Relaxed structures: LaNiO6At

In LaNiO6At, one La atom in 6 was replaced by Zr or Ba. All runs used one cell of 54 atoms, in which the atoms and the lattice relaxed.

LaNiO6At (P312), relaxed in revPBE0:
{"group": "P312", "cell": {"a": 5.289, "c": 5.223}, "sites": [["At", "1f", "2/3", "1/3", 0.5], ["La", "1a", 0, 0, 0], ["Ni", "1d", "1/3", "2/3", 0.5], ["O", "6l", 0.0373, 0.3836, 0.7098]]}

Zr substituting for La in LaNiO6At (P312), 1 in 6, spin-polarized, relaxed in r2SCAN:
{"group": "R32", "cell": {"a": 9.163, "c": 30.145}, "sites": [["At", "18f", 0.002, 0.6708, 0.5872], ["La", "3b", 0, 0, 0.5], ["La", "6c", 0, 0, 0.167], ["La", "6c", 0, 0, 0.3336], ["Ni", "18f", 0.0033, 0.341, 0.5835], ["O", "18f", 0.0712, 0.5245, 0.2132], ["O", "18f", 0.0744, 0.5297, 0.8809], ["O", "18f", 0.0746, 0.5342, 0.5466], ["O", "18f", 0.0762, 0.2076, 0.0455], ["O", "18f", 0.079, 0.2313, 0.3819], ["O", "18f", 0.0915, 0.2282, 0.7166], ["Zr", "3a", 0, 0, 0]]}

Zr substituting for La in LaNiO6At (P312), 1 in 6, spin-polarized, relaxed in PBEsol:
{"group": "R32", "cell": {"a": 9.139, "c": 29.969}, "sites": [["At", "18f", 0.0018, 0.6634, 0.2539], ["La", "3b", 0, 0, 0.5], ["La", "6c", 0, 0, 0.1672], ["La", "6c", 0, 0, 0.3335], ["Ni", "18f", 0.003, 0.3405, 0.5834], ["O", "18f", 0.0745, 0.524, 0.2128], ["O", "18f", 0.0766, 0.529, 0.8807], ["O", "18f", 0.0769, 0.2081, 0.0451], ["O", "18f", 0.0769, 0.533, 0.5461], ["O", "18f", 0.081, 0.2321, 0.3814], ["O", "18f", 0.0924, 0.2294, 0.7159], ["Zr", "3a", 0, 0, 0]]}

Ba substituting for La in LaNiO6At (P312), 1 in 6, relaxed in r2SCAN:
{"group": "R32", "cell": {"a": 9.183, "c": 31.237}, "sites": [["At", "18f", 0.0001, 0.6649, 0.4187], ["Ba", "3a", 0, 0, 0], ["La", "3b", 0, 0, 0.5], ["La", "6c", 0, 0, 0.1667], ["La", "6c", 0, 0, 0.3342], ["Ni", "18f", 0.0001, 0.3302, 0.4156], ["O", "18f", 0.0544, 0.5198, 0.7132], ["O", "18f", 0.0741, 0.5307, 0.0473], ["O", "18f", 0.0754, 0.5282, 0.3798], ["O", "18f", 0.0787, 0.2217, 0.8855], ["O", "18f", 0.0834, 0.2276, 0.2168], ["O", "18f", 0.0861, 0.2275, 0.5501]]}

Ba substituting for La in LaNiO6At (P312), 1 in 6, relaxed in PBEsol:
{"group": "R32", "cell": {"a": 9.16, "c": 31.006}, "sites": [["At", "18f", 0.0001, 0.6645, 0.581], ["Ba", "3a", 0, 0, 0], ["La", "3b", 0, 0, 0.5], ["La", "6c", 0, 0, 0.1667], ["La", "6c", 0, 0, 0.3341], ["Ni", "18f", 0.0003, 0.3297, 0.4155], ["O", "18f", 0.0562, 0.5191, 0.7129], ["O", "18f", 0.0768, 0.531, 0.0471], ["O", "18f", 0.0783, 0.5273, 0.3797], ["O", "18f", 0.0792, 0.2227, 0.8848], ["O", "18f", 0.0851, 0.2291, 0.216], ["O", "18f", 0.0877, 0.2286, 0.5494]]}
